Relaxed structures from a DFT study of the asymmetric 66° grain boundary (3 -2 5)/(-4 -1 5) in MnP-type NiSi

They can include metastable forms and reference structures, such as a clean host or a free molecule. Learned potentials proposed many of the starting structures, and made any amorphous part.

A form of the boundary (156 Ni and 156 Si atoms), relaxed in r2SCAN:
312
Lattice="8.2657 0 0.0018 2.2569 14.1438 -0.0033 2.0011 -1.0034 32.0546" pbc="T T T"
Ni 3.097 9.169 0.109
Ni 7.289 9.183 0.142
Si 9.987 12.97 0.325
Si 5.22 8.321 0.397
Si 2.331 6.973 0.541
Si 7.202 11.547 0.471
Ni 2.592 0.819 0.818
Ni 5.145 10.661 0.836
Ni 6.769 0.861 0.853
Ni 9.317 10.714 0.856
Si 1.214 4.641 1.046
Si 4.705 -0.03 1.178
Si 6.662 3.22 1.168
Si 4.179 12.7 1.325
Ni 4.598 2.334 1.515
Ni 0.524 2.406 1.561
Ni 4.399 6.607 1.679
Ni 8.574 6.66 1.696
Si 6.519 5.771 1.935
Si 3.628 4.361 2.04
Si 3.125 10.379 2.039
Si 8.524 8.991 2.186
Ni 6.438 8.117 2.455
Ni 2.38 8.152 2.506
Ni 6.234 12.333 2.476
Ni 10.409 12.404 2.498
Si 2.574 2.025 2.733
Si 8.069 0.608 2.813
Si 8.348 11.506 2.851
Si 5.513 10.147 3.102
Ni 8.247 13.876 3.146
Ni 5.696 4 3.151
Ni 1.614 4.069 3.24
Ni 4.175 13.913 3.234
Si 7.819 3.162 3.584
Si 5.036 1.747 3.685
Si 4.443 7.768 3.713
Si 1.561 6.429 3.751
Ni 7.776 5.512 3.963
Ni 3.677 5.554 3.963
Ni 7.577 9.775 4.18
Ni 3.504 9.805 4.257
Si 6.198 13.501 4.372
Si 3.43 12.124 4.451
Si 9.708 8.936 4.589
Si 6.858 7.555 4.658
Ni 7.109 1.334 4.812
Ni 9.584 11.262 4.787
Ni 3.053 1.428 4.915
Si 5.749 5.178 5.023
Si 0.989 0.581 5.205
Si 2.832 3.795 5.217
Ni 5.556 11.208 5.152
Si 8.651 13.231 5.303
Ni 9.028 2.871 5.624
Ni 4.934 2.988 5.566
Ni 8.904 7.167 5.832
Si 2.783 6.255 5.998
Ni 4.934 7.083 5.955
Si 8.135 4.975 6.226
Si 7.754 10.966 6.236
Si 4.628 9.266 6.44
Ni 3.171 11.059 6.45
Ni 6.673 13.063 6.525
Ni 6.952 8.813 6.558
Si 6.849 2.457 6.68
Si 4.373 1.172 6.905
Si 10.76 13.213 6.973
Ni 2.257 0.211 7.147
Ni 6.477 0.265 7.215
Ni 1.916 4.508 7.16
Ni 6.007 4.635 7.152
Si 4.939 12.017 7.394
Si 6.951 6.785 7.508
Si 3.973 3.58 7.739
Ni 3.082 7.707 7.706
Si 1.541 2.273 7.768
Si 9.091 8.374 7.758
Ni 8.063 3.542 8.149
Si 7.909 12.562 8.326
Ni 8.376 10.335 8.424
Ni 4.23 10.189 8.522
Si 10.463 11.217 8.546
Ni 9.15 6.277 8.779
Ni 3.327 1.643 8.857
Si 3.029 5.587 8.858
Ni 5.204 6.231 8.958
Si 6.958 1.543 9.106
Ni 5.814 13.177 9.238
Ni 9.9 13.388 9.25
Si 1.521 0.071 9.334
Si 6.033 3.953 9.261
Si 4.273 8.197 9.631
Ni 6.378 9.03 9.578
Ni 2.171 9.125 9.619
Si 7.212 6.845 9.934
Ni 9.07 2.17 10.09
Si 8.404 4.537 10.105
Si 5.642 11.099 10.212
Ni 5.09 2.258 10.366
Ni 3.582 12.082 10.364
Si 2.944 3.135 10.5
Ni 7.777 12.026 10.468
Si 8.448 9.768 10.626
Si 9.591 7.366 10.784
Ni 2.161 5.172 11.047
Si 4.848 -0.015 11.09
Si 4.269 6.04 11.088
Ni 2.794 0.913 11.219
Ni 6.335 5.099 11.155
Ni 6.991 0.894 11.331
Si 2.668 10.33 11.525
Si 9.871 12.765 11.451
Ni 7.594 8.031 11.842
Ni 3.399 8.068 11.776
Si 5.533 8.957 11.789
Si 6.281 2.948 12.165
Ni 4.214 3.937 12.206
Ni 8.387 3.86 12.227
Si 9.056 1.573 12.295
Si 4.085 13.264 12.322
Ni 4.77 10.999 12.5
Ni 8.928 10.984 12.575
Si 6.87 11.931 12.618
Ni 5.496 6.835 12.932
Si 7.568 5.905 12.951
Ni 9.675 6.796 12.979
Si 3.224 2.1 13.2
Si 2.168 4.521 13.214
Ni 3.902 -0.168 13.347
Ni 8.093 -0.208 13.411
Si 6.022 0.719 13.468
Si 8.88 8.854 13.655
Ni 2.727 9.749 13.723
Ni 6.809 9.784 13.666
Si 3.463 7.469 13.953
Si 4.571 5.082 14.115
Ni 9.466 2.724 14.279
Ni 5.282 2.767 14.266
Si 7.405 3.669 14.38
Si 10.24 11.8 14.455
Ni 4.099 12.698 14.539
Ni 8.189 12.742 14.508
Si 4.796 10.436 14.712
Si 5.881 8.027 14.826
Ni 2.531 5.704 15.119
Ni 6.622 5.73 15.07
Si 8.735 6.633 15.129
Si 9.359 0.59 15.315
Ni 3.218 1.497 15.404
Ni 7.302 1.517 15.38
Si 7.244 10.967 15.609
Si 6.172 13.389 15.552
Ni 7.941 8.695 15.796
Ni 3.854 8.659 15.864
Si 10.066 9.594 15.905
Si 2.465 3.538 16.149
Ni 8.676 4.473 16.19
Ni 4.589 4.437 16.258
Si 5.287 2.165 16.445
Si 6.358 -0.257 16.502
Ni 5.229 11.615 16.673
Ni 9.313 11.635 16.65
Si 3.172 12.542 16.738
Si 3.796 6.499 16.925
Ni 10 7.428 16.935
Ni 5.909 7.402 16.984
Si 6.649 5.105 17.228
Si 7.734 2.696 17.342
Ni 4.342 0.389 17.545
Ni 8.432 0.434 17.515
Si 2.291 1.332 17.599
Si 5.126 9.463 17.674
Ni 3.065 10.408 17.774
Ni 7.249 10.365 17.788
Si 7.959 8.049 17.939
Si 9.068 5.663 18.1
Ni 9.804 3.382 18.331
Ni 5.722 3.347 18.388
Si 3.651 4.278 18.399
Si 6.509 12.413 18.586
Ni 4.437 13.34 18.642
Ni 8.629 13.3 18.707
Si 10.363 8.611 18.84
Si 9.306 11.032 18.854
Ni 2.856 6.335 19.075
Ni 7.034 6.297 19.122
Si 4.962 7.227 19.103
Si 5.66 1.201 19.436
Ni 3.602 2.148 19.478
Ni 7.761 2.133 19.554
Si 8.445 -0.133 19.732
Ni 8.317 9.195 19.848
Ni 4.143 9.272 19.827
Si 3.475 11.559 19.759
Si 6.25 10.184 19.889
Ni 4.936 5.101 20.212
Si 6.998 4.174 20.264
Ni 9.131 5.064 20.278
Si 9.863 2.802 20.528
Si 2.66 0.367 20.603
Ni 5.54 12.238 20.723
Ni 9.736 12.218 20.835
Ni 6.196 8.033 20.899
Si 8.262 7.092 20.966
Ni 10.37 7.96 21.007
Si 7.683 13.147 20.963
Si 2.939 5.766 21.27
Si 4.083 3.364 21.428
Ni 4.753 1.106 21.586
Si 9.586 9.997 21.554
Ni 8.949 1.05 21.69
Ni 7.44 10.874 21.688
Si 6.888 2.033 21.842
Si 4.126 8.595 21.949
Ni 3.46 10.962 21.963
Si 5.318 6.287 22.12
Ni 10.359 4.006 22.435
Si 8.258 4.934 22.423
Ni 6.152 4.102 22.475
Si 11.01 13.06 22.72
Ni 2.631 -0.256 22.804
Ni 6.717 -0.045 22.816
Si 6.498 9.179 22.793
Si 5.573 11.588 22.948
Ni 7.326 6.901 23.095
Si 9.502 7.545 23.196
Ni 9.203 11.489 23.197
Ni 3.381 6.855 23.275
Si 2.068 1.915 23.508
Ni 8.301 2.943 23.532
Ni 4.154 2.797 23.63
Si 4.622 0.57 23.728
Ni 4.468 9.59 23.904
Si 3.44 4.757 24.296
Ni 9.449 5.425 24.348
Si 8.557 9.552 24.315
Si 10.99 10.859 24.286
Si 5.579 6.347 24.546
Si 7.591 1.115 24.66
Ni 6.054 12.867 24.838
Ni 6.523 8.497 24.902
Ni 10.615 8.624 24.894
Ni 10.274 12.921 24.907
Si 1.771 -0.081 25.08
Si 8.158 11.96 25.148
Si 5.682 10.675 25.374
Ni 5.858 0.069 25.529
Ni 5.579 4.319 25.496
Ni 9.36 2.073 25.604
Si 7.902 3.866 25.613
Si 4.777 2.166 25.818
Si 4.395 8.156 25.828
Ni 7.597 6.049 26.099
Si 9.748 6.877 26.056
Ni 3.626 5.965 26.222
Ni 3.502 10.261 26.43
Ni 7.596 10.144 26.488
Si 3.879 -0.099 26.75
Si 9.699 9.337 26.837
Si 11.542 12.551 26.848
Ni 6.975 1.924 26.902
Si 6.781 7.954 27.031
Ni 9.478 11.704 27.139
Ni 5.422 11.797 27.242
Ni 2.947 1.87 27.267
Si 5.673 5.577 27.396
Si 2.823 4.196 27.465
Si 9.101 1.008 27.603
Si 6.332 -0.369 27.682
Ni 9.027 3.326 27.797
Ni 4.954 3.357 27.874
Ni 4.755 7.62 28.091
Ni 8.854 7.578 28.091
Si 8.088 5.364 28.341
Si 10.97 6.703 28.303
Si 7.495 11.384 28.369
Si 4.712 9.97 28.47
Ni 8.355 -0.781 28.82
Ni 10.917 9.063 28.814
Ni 4.284 -0.744 28.908
Ni 6.834 9.132 28.903
Si 7.018 2.985 28.952
Si 4.183 1.626 29.203
Si 4.462 12.523 29.241
Si 9.956 11.107 29.321
Ni 10.151 4.98 29.548
Ni 2.122 0.728 29.556
Ni 6.297 0.799 29.578
Ni 6.093 5.014 29.599
Si 4.006 4.141 29.868
Si 9.406 2.753 30.015
Si 8.903 8.771 30.014
Si 6.011 7.361 30.119
Ni 3.956 6.471 30.358
Ni 8.132 6.524 30.374
Ni 12.006 10.726 30.492
Ni 7.933 10.798 30.539
Si 8.352 0.432 30.729
Si 5.869 9.912 30.886
Si 7.825 13.162 30.875
Si 11.316 8.491 31.008
Ni 3.214 2.418 31.198
Ni 7.386 2.471 31.218
Ni 5.761 12.271 31.201
Ni 9.939 12.313 31.236
Si 10.2 6.159 31.513
Si 5.329 1.585 31.583
Si 2.544 0.162 31.728
Si 7.31 4.811 31.657
Ni 5.241 3.949 31.912
Ni 9.434 3.962 31.945

A form of the boundary (152 Ni and 152 Si atoms), relaxed in r2SCAN:
304
Lattice="8.2657 0 0.0008 2.2569 14.1438 0.0115 1.4152 1.684 31.2097" pbc="T T T"
Si 5.526 4.079 0.012
Si 2.135 8.685 0.107
Ni 4.249 7.843 0.404
Ni 8.345 7.795 0.393
Ni 4.043 12.09 0.532
Ni 8.123 12.052 0.497
Si 4.452 1.745 0.675
Si 1.67 0.316 0.798
Si 1.981 11.212 0.849
Si 7.422 9.827 1.018
Ni 7.591 3.726 1.172
Ni 3.503 3.78 1.185
Ni 6.051 13.631 1.198
Ni 10.133 13.576 1.173
Si 1.439 2.894 1.494
Si 6.893 1.468 1.646
Si 6.326 7.489 1.555
Si 3.437 6.114 1.661
Ni 1.374 5.251 1.929
Ni 5.571 5.284 1.943
Ni 5.405 9.502 2.197
Ni 9.479 9.46 2.155
Si 8.109 13.289 2.384
Si 3.347 8.627 2.479
Si 5.315 11.877 2.529
Si 8.74 7.252 2.625
Ni 0.684 1.128 2.783
Ni 4.872 1.171 2.847
Ni 3.24 10.986 2.85
Ni 7.432 11.039 2.944
Si 7.621 4.914 3.116
Si 2.795 0.293 3.154
Si 4.766 3.534 3.194
Si 2.288 13.027 3.368
Ni 2.697 2.669 3.461
Ni 6.879 2.697 3.534
Ni 2.545 6.88 3.745
Ni 6.732 6.935 3.782
Si 4.666 6.046 3.978
Si 9.486 10.682 4.075
Si 1.741 4.685 4.158
Si 6.708 9.272 4.233
Ni 4.64 8.37 4.53
Ni 4.349 12.693 4.492
Si 0.658 2.369 4.633
Ni 8.795 8.403 4.6
Ni 8.523 12.766 4.608
Si 6.166 0.96 4.845
Si 3.705 10.419 5.023
Si 6.44 11.798 4.953
Ni 6.302 14.211 5.105
Ni 3.816 4.314 5.179
Ni 8.003 4.364 5.303
Ni 10.551 14.232 5.274
Si 3.116 2.07 5.627
Si 5.916 3.445 5.58
Si 2.614 8.037 5.709
Si 7.989 6.663 5.918
Ni 5.884 5.807 6.004
Ni 1.807 5.795 6.181
Ni 5.782 10.03 6.247
Ni 9.938 10.095 6.24
Si 4.337 13.962 6.45
Si 7.902 9.086 6.714
Si 9.84 12.429 6.656
Ni 1.01 1.942 6.783
Si 5.13 7.818 6.767
Ni 3.721 11.752 6.83
Si 7.514 13.415 6.756
Ni 5.169 1.659 6.858
Si 3.908 5.485 7.137
Si 7.353 0.89 7.313
Ni 7.216 3.202 7.449
Ni 3.049 3.363 7.405
Ni 7.831 11.252 7.395
Si 0.948 4.145 7.779
Ni 3.103 7.499 7.91
Si 3.199 9.908 7.894
Ni 7.198 7.319 8.041
Si 6.294 5.119 8.124
Si 5.563 11.172 8.149
Si 9.331 6.585 8.398
Si 2.278 1.433 8.503
Ni 9.405 9.025 8.636
Ni 4.78 13.283 8.616
Ni 8.91 13.253 8.591
Ni 5.11 8.934 8.757
Si 6.78 14.339 8.86
Ni 8.315 1.902 9.317
Si 3.27 4.488 9.304
Ni 4.137 2.309 9.505
Si 6.285 2.936 9.452
Si 8.837 11.051 9.522
Ni 2.72 11.851 9.634
Ni 6.847 12.12 9.712
Si 4.504 7.037 9.847
Si 7.388 6.033 10.111
Ni 5.306 4.9 10.227
Ni 1.227 5.031 10.159
Si 3.145 9.464 10.166
Si 10.34 13.966 10.315
Ni 2.244 7.417 10.396
Ni 6.01 0.808 10.505
Ni 1.901 0.792 10.604
Si 5.837 10.182 10.611
Si 4.763 12.614 10.745
Si 8.63 8.785 10.827
Ni 6.496 7.963 10.887
Si 1.139 2.874 11.209
Ni 7.382 3.872 11.311
Ni 3.256 3.772 11.443
Si 3.984 1.481 11.581
Si 7.271 13.196 11.626
Ni 7.924 10.846 11.686
Ni 3.846 10.802 11.806
Si 10.046 11.776 11.764
Ni 8.592 6.726 12.017
Si 2.397 5.787 12.078
Ni 4.523 6.642 12.101
Si 6.431 2.023 12.408
Si 5.354 4.41 12.418
Ni 9.356 13.847 12.542
Ni 5.24 13.839 12.65
Si 3.176 14.788 12.702
Si 3.785 8.687 12.833
Ni 9.959 9.642 12.825
Ni 5.893 9.634 12.885
Si 6.594 7.371 13.058
Si 7.744 4.992 13.276
Ni 8.45 2.704 13.418
Ni 4.383 2.643 13.496
Si 2.304 3.588 13.542
Si 5.126 11.669 13.623
Ni 3.061 12.59 13.662
Ni 7.257 12.553 13.755
Si 7.949 10.279 13.884
Si 9.033 7.88 13.99
Ni 1.522 5.646 14.261
Ni 5.728 5.633 14.315
Si 3.648 6.511 14.278
Ni 2.201 1.433 14.545
Si 6.523 14.63 14.481
Ni 6.394 1.395 14.586
Si 9.315 13.249 14.726
Si 10.369 10.815 14.769
Ni 2.838 8.539 14.987
Ni 7.027 8.508 15.038
Si 4.959 9.452 15.041
Si 5.652 3.463 15.318
Ni 3.584 4.393 15.372
Ni 7.771 4.36 15.432
Si 8.447 2.077 15.6
Si 3.494 13.775 15.609
Ni 4.169 11.492 15.776
Ni 8.357 11.46 15.836
Si 6.289 12.389 15.89
Si 6.981 6.4 16.167
Ni 4.914 7.345 16.171
Ni 9.103 7.313 16.221
Si 1.571 5.037 16.439
Si 2.626 2.604 16.482
Ni 5.547 14.457 16.622
Si 5.418 1.223 16.728
Ni 9.74 14.42 16.663
Si 8.293 9.342 16.93
Ni 6.212 10.22 16.893
Ni 10.419 10.207 16.948
Si 2.908 7.973 17.218
Si 3.992 5.574 17.324
Ni 4.683 3.3 17.454
Ni 8.88 3.263 17.547
Si 6.815 4.184 17.585
Si 9.637 12.265 17.667
Ni 7.558 13.209 17.712
Ni 3.49 13.148 17.79
Si 4.197 10.86 17.933
Si 5.347 8.482 18.15
Ni 6.048 6.218 18.323
Ni 1.981 6.21 18.383
Si 8.156 7.165 18.375
Si 8.765 1.065 18.506
Ni 6.701 2.014 18.558
Ni 2.584 2.005 18.666
Si 6.587 11.443 18.79
Si 5.51 13.83 18.8
Ni 7.418 9.21 19.108
Si 9.543 10.066 19.13
Ni 3.349 9.127 19.191
Si 1.895 4.077 19.444
Ni 8.095 5.051 19.402
Ni 4.017 5.007 19.522
Si 4.67 2.657 19.582
Si 7.957 14.371 19.627
Ni 8.685 12.081 19.765
Ni 4.559 11.981 19.898
Si 10.802 12.978 19.999
Ni 5.445 7.89 20.321
Si 3.311 7.067 20.381
Si 7.178 3.238 20.463
Si 6.104 5.671 20.598
Ni 10.04 15.061 20.604
Ni 5.931 15.044 20.703
Ni 9.697 8.436 20.812
Si 1.601 1.886 20.893
Si 8.795 6.389 21.043
Ni 10.714 10.822 21.05
Ni 6.635 10.953 20.982
Si 4.553 9.819 21.097
Si 7.437 8.816 21.361
Ni 5.094 3.732 21.496
Ni 9.22 4.001 21.574
Si 3.104 4.802 21.686
Ni 7.804 13.543 21.703
Si 5.656 12.917 21.756
Si 8.671 11.364 21.904
Ni 3.626 13.951 21.891
Si 5.161 1.513 22.348
Ni 6.831 6.919 22.452
Ni 3.031 2.6 22.618
Ni 7.161 2.57 22.593
Ni 2.536 6.828 22.572
Si 9.663 14.42 22.705
Si 2.61 9.268 22.81
Si 6.378 4.681 23.059
Si 5.647 10.734 23.084
Ni 4.743 8.533 23.167
Si 8.742 5.944 23.314
Ni 8.838 8.353 23.298
Si 10.992 11.708 23.429
Ni 4.11 4.6 23.813
Ni 8.892 12.489 23.804
Ni 4.725 12.651 23.76
Si 4.588 14.962 23.895
Si 8.033 10.368 24.071
Ni 8.22 4.101 24.378
Si 6.811 8.034 24.442
Ni 10.931 13.91 24.425
Ni 6.772 14.193 24.351
Si 4.427 2.437 24.452
Si 4.039 6.767 24.494
Si 2.101 3.424 24.553
Si 7.603 1.89 24.758
Ni 2.003 5.758 24.968
Ni 6.159 5.822 24.962
Ni 10.134 10.058 25.028
Ni 6.057 10.045 25.204
Si 3.951 9.19 25.29
Si 9.327 7.815 25.499
Si 6.025 12.408 25.628
Si 8.825 13.782 25.581
Ni 1.389 1.621 25.934
Ni 3.938 11.488 25.905
Ni 8.124 11.539 26.029
Ni 5.639 1.642 26.103
Si 8.236 5.434 26.185
Si 5.501 4.054 26.256
Si 5.775 14.892 26.363
Ni 3.418 3.087 26.6
Ni 3.146 7.449 26.608
Si 11.283 13.483 26.575
Ni 7.592 3.16 26.716
Ni 7.301 7.483 26.678
Si 5.233 6.581 26.975
Si 2.455 5.17 27.133
Si 10.2 11.168 27.05
Si 7.275 9.807 27.23
Ni 5.209 8.918 27.427
Ni 9.395 8.972 27.463
Ni 5.062 13.155 27.674
Ni 9.244 13.184 27.747
Si 9.653 2.826 27.84
Si 7.175 12.319 28.014
Si 4.319 10.938 28.092
Si 9.146 15.56 28.054
Ni 4.509 4.813 28.264
Ni 8.701 4.867 28.359
Ni 7.068 14.682 28.361
Ni 11.256 14.725 28.425
Si 3.201 8.6 28.583
Si 6.626 3.976 28.679
Si 8.594 7.226 28.729
Si 3.832 2.564 28.825
Ni 6.536 6.351 29.011
Ni 2.462 6.393 29.053
Ni 6.37 10.569 29.265
Ni 10.567 10.602 29.279
Si 8.504 9.739 29.547
Si 5.048 14.384 29.562
Si 5.615 8.364 29.653
Si 10.502 12.959 29.714
Ni 5.89 2.221 30.01
Ni 1.808 2.277 30.035
Ni 4.35 12.127 30.036
Ni 8.438 12.072 30.023
Si 4.519 6.026 30.19
Si 9.96 4.641 30.359
Si 10.271 15.536 30.41
Si 7.489 14.108 30.533
Ni 3.818 3.8 30.711
Ni 7.897 3.763 30.677
Ni 7.692 8.01 30.804
Ni 3.596 8.058 30.815
Si 9.806 7.167 31.101
Si 6.415 11.774 31.196

A form of the boundary (152 Ni and 152 Si atoms), relaxed in r2SCAN:
304
Lattice="8.2657 0 0.0058 2.2569 14.1438 0.0102 1.5362 1.5565 31.2038" pbc="T T T"
Si 5.53 4.083 0.015
Si 2.137 8.681 0.102
Ni 4.253 7.84 0.4
Ni 8.341 7.793 0.405
Ni 8.12 12.048 0.49
Ni 4.049 12.09 0.543
Si 4.453 1.743 0.657
Si 1.669 0.315 0.801
Si 1.984 11.207 0.839
Si 7.416 9.829 1.033
Ni 7.59 3.73 1.176
Ni 3.502 3.776 1.178
Ni 6.045 13.641 1.212
Ni 10.136 13.567 1.167
Si 1.429 2.892 1.487
Si 6.901 1.452 1.629
Si 6.322 7.492 1.566
Si 3.442 6.109 1.655
Ni 1.375 5.253 1.935
Ni 5.576 5.287 1.95
Ni 9.482 9.455 2.141
Ni 5.393 9.517 2.203
Si 8.095 13.292 2.352
Si 3.344 8.624 2.47
Si 8.74 7.26 2.644
Si 5.302 11.895 2.558
Ni 0.693 1.11 2.789
Ni 4.874 1.177 2.836
Ni 3.233 10.998 2.848
Ni 7.405 11.045 2.947
Si 7.634 4.904 3.136
Si 2.827 0.31 3.21
Si 4.759 3.525 3.175
Ni 2.681 2.675 3.439
Si 10.479 13.042 3.393
Ni 6.882 2.681 3.502
Ni 2.562 6.873 3.743
Ni 6.745 6.926 3.804
Si 4.677 6.033 3.992
Si 9.577 10.67 4.042
Si 1.751 4.688 4.16
Si 6.672 9.234 4.206
Ni 4.637 8.357 4.517
Ni 4.245 12.752 4.493
Ni 8.461 12.826 4.547
Si 0.606 2.347 4.627
Ni 8.811 8.389 4.611
Si 6.156 0.935 4.834
Si 6.286 11.981 4.967
Si 3.744 10.452 5.057
Ni 3.815 4.283 5.174
Ni 6.317 14.271 5.267
Ni 8.057 4.369 5.352
Ni 10.481 14.158 5.404
Si 5.984 3.522 5.455
Ni 7.922 10.628 5.499
Si 2.967 2.06 5.574
Si 2.651 7.968 5.717
Ni 5.93 5.79 6.024
Si 8.017 6.699 5.963
Ni 1.827 5.777 6.192
Ni 5.694 9.988 6.297
Ni 10.08 9.978 6.273
Si 4.326 13.984 6.478
Si 9.478 12.276 6.597
Ni 0.945 1.966 6.792
Si 5.154 7.785 6.75
Ni 3.501 11.859 6.853
Si 5.097 1.919 7.01
Si 3.931 5.438 7.14
Si 7.998 9.11 7.06
Ni 7.117 12.357 7.11
Si 7.332 0.784 7.411
Ni 3.112 3.265 7.396
Ni 7.151 3.158 7.462
Si 9.227 4.104 7.805
Ni 3.168 7.45 7.94
Si 3.311 9.894 7.873
Ni 7.224 7.263 8.118
Si 6.293 5.09 8.156
Si 5.478 11.133 8.185
Si 9.398 6.536 8.422
Si 2.185 1.377 8.495
Ni 5.02 13.293 8.538
Si 7.14 14.136 8.56
Ni 5.198 8.894 8.749
Ni 9.098 13.108 8.657
Ni 9.568 8.96 8.751
Ni 8.312 1.875 9.346
Si 3.409 4.353 9.3
Ni 4.167 2.045 9.379
Si 6.269 2.918 9.524
Si 8.899 10.961 9.502
Ni 2.836 11.754 9.626
Ni 6.927 12.014 9.695
Si 4.585 7.01 9.843
Ni 1.323 4.947 10.145
Si 7.506 5.962 10.127
Si 3.278 9.386 10.161
Ni 5.398 4.922 10.28
Si 10.433 13.895 10.336
Ni 6.079 0.735 10.476
Ni 2.345 7.353 10.452
Ni 1.984 0.721 10.584
Si 5.933 10.107 10.615
Si 4.859 12.572 10.695
Ni 6.585 7.884 10.897
Si 8.724 8.71 10.899
Si 1.201 2.802 11.21
Ni 7.446 3.799 11.316
Ni 3.332 3.657 11.414
Si 4.068 1.384 11.54
Si 7.336 13.128 11.596
Ni 8.004 10.782 11.691
Ni 3.93 10.762 11.792
Si 10.128 11.708 11.765
Ni 8.685 6.637 12.037
Si 2.491 5.685 12.072
Ni 4.592 6.603 12.104
Si 6.497 1.944 12.394
Si 5.405 4.347 12.431
Ni 9.429 13.778 12.532
Ni 5.311 13.768 12.646
Si 3.252 14.712 12.691
Si 3.844 8.64 12.82
Ni 10.03 9.594 12.847
Ni 5.968 9.565 12.882
Si 6.671 7.295 13.066
Si 7.802 4.915 13.279
Ni 8.515 2.628 13.41
Ni 4.448 2.559 13.471
Si 2.373 3.501 13.528
Si 5.202 11.605 13.615
Ni 3.133 12.526 13.668
Ni 7.335 12.49 13.74
Si 8.018 10.222 13.895
Si 9.115 7.815 13.992
Ni 1.593 5.565 14.242
Ni 5.792 5.561 14.32
Si 3.715 6.452 14.273
Ni 2.271 1.36 14.54
Si 6.592 14.559 14.474
Ni 6.461 1.328 14.578
Si 9.386 13.186 14.723
Si 10.442 10.76 14.783
Ni 7.101 8.443 15.036
Ni 2.912 8.48 14.991
Si 5.032 9.387 15.035
Si 5.713 3.386 15.314
Ni 3.653 4.317 15.354
Ni 7.832 4.288 15.433
Si 8.494 1.991 15.609
Si 3.564 13.709 15.61
Ni 4.227 11.412 15.787
Ni 8.406 11.383 15.866
Si 6.346 12.314 15.906
Si 7.027 6.314 16.184
Ni 9.147 7.221 16.229
Ni 4.958 7.257 16.184
Si 1.617 4.941 16.436
Si 2.673 2.515 16.497
Ni 5.598 14.372 16.641
Si 5.467 1.141 16.746
Ni 9.788 14.34 16.68
Si 8.344 9.248 16.947
Ni 6.267 10.139 16.9
Ni 10.465 10.136 16.978
Si 2.944 7.885 17.227
Si 4.041 5.478 17.325
Ni 4.724 3.21 17.48
Ni 8.926 3.174 17.552
Si 6.857 4.095 17.605
Si 9.686 12.199 17.692
Ni 7.611 13.141 17.749
Ni 3.544 13.073 17.809
Si 4.257 10.785 17.941
Si 5.388 8.405 18.153
Ni 6.09 6.135 18.338
Ni 2.029 6.106 18.373
Si 8.215 7.06 18.4
Si 8.807 0.988 18.529
Ni 6.748 1.933 18.574
Ni 2.63 1.923 18.688
Si 6.654 11.354 18.789
Si 5.562 13.756 18.826
Ni 7.467 9.097 19.116
Si 9.568 10.015 19.147
Ni 3.374 9.063 19.182
Ni 8.128 4.938 19.428
Si 1.931 3.992 19.455
Ni 4.054 4.919 19.529
Si 4.723 2.572 19.624
Si 7.991 14.316 19.68
Ni 8.727 12.043 19.806
Ni 4.613 11.902 19.904
Si 10.857 12.898 20.01
Si 3.335 6.991 20.321
Ni 5.474 7.816 20.323
Si 7.2 3.129 20.525
Si 6.126 5.593 20.605
Ni 10.075 14.979 20.636
Ni 5.98 14.965 20.744
Ni 9.714 8.348 20.768
Si 1.626 1.805 20.884
Ni 6.661 10.778 20.939
Si 8.781 6.314 21.059
Si 4.553 9.738 21.092
Ni 10.736 10.754 21.074
Si 7.474 8.69 21.376
Ni 5.132 3.686 21.524
Ni 9.223 3.946 21.594
Si 3.16 4.739 21.717
Si 5.789 12.782 21.696
Ni 7.892 13.655 21.841
Si 8.65 11.347 21.919
Ni 3.747 13.825 21.874
Ni 2.491 6.741 22.469
Ni 6.861 6.806 22.471
Ni 2.961 2.592 22.563
Si 4.918 1.565 22.66
Ni 7.039 2.407 22.681
Si 9.874 14.323 22.724
Si 2.661 9.164 22.798
Si 6.581 4.568 23.034
Ni 4.835 8.437 23.102
Si 5.765 10.611 23.064
Si 8.748 5.806 23.347
Ni 8.89 8.251 23.28
Si 2.832 11.596 23.415
Ni 8.947 12.435 23.824
Ni 4.908 12.542 23.757
Si 4.727 14.916 23.809
Ni 4.941 3.343 24.11
Si 8.128 10.262 24.08
Si 4.061 6.591 24.16
Si 6.962 13.782 24.21
Ni 8.557 3.841 24.367
Ni 11.114 13.734 24.428
Si 6.905 7.915 24.47
Si 2.581 3.424 24.623
Si 7.733 1.716 24.742
Ni 1.979 5.722 24.947
Ni 6.365 5.712 24.923
Ni 10.231 9.924 25.028
Ni 6.129 9.91 25.195
Si 4.042 9.001 25.257
Si 9.407 7.732 25.503
Si 9.091 13.641 25.646
Ni 4.137 5.072 25.721
Ni 1.578 1.542 25.815
Si 6.074 12.179 25.765
Ni 4.002 11.331 25.868
Ni 5.742 1.429 25.953
Ni 8.243 11.418 26.045
Si 8.315 5.248 26.163
Si 5.773 3.719 26.253
Si 5.903 14.765 26.385
Ni 3.248 7.312 26.609
Si 11.453 13.353 26.593
Ni 3.598 2.874 26.673
Ni 7.814 2.949 26.727
Ni 7.422 7.343 26.703
Si 5.386 6.466 27.014
Si 10.307 11.012 27.06
Si 2.481 5.031 27.178
Si 7.382 9.667 27.228
Ni 5.314 8.774 27.416
Ni 9.497 8.827 27.477
Ni 5.177 13.019 27.717
Si 1.58 2.658 27.826
Ni 9.378 13.025 27.781
Si 7.3 12.175 28.045
Si 9.232 15.39 28.01
Si 4.425 10.797 28.084
Ni 4.654 4.655 28.273
Ni 8.826 4.702 28.372
Ni 7.185 14.523 28.383
Ni 11.366 14.59 28.431
Si 3.318 8.441 28.575
Si 6.757 3.805 28.662
Si 8.714 7.076 28.75
Si 3.964 2.408 28.868
Ni 6.665 6.184 29.017
Ni 2.577 6.245 29.079
Ni 6.483 10.414 29.27
Ni 10.684 10.447 29.285
Si 8.617 9.592 29.565
Si 5.158 14.248 29.591
Si 5.737 8.208 29.653
Si 10.63 12.808 29.733
Ni 6.014 2.059 30.007
Ni 8.557 11.925 30.042
Ni 4.469 11.97 30.044
Ni 1.922 2.134 30.052
Si 4.643 5.871 30.187
Si 10.075 4.494 30.381
Si 10.39 15.386 30.419
Si 7.605 13.958 30.563
Ni 8.01 3.61 30.677
Ni 3.938 3.653 30.729
Ni 3.718 7.907 30.815
Ni 7.806 7.861 30.82
Si 9.922 7.019 31.118
Si 6.529 11.618 31.205
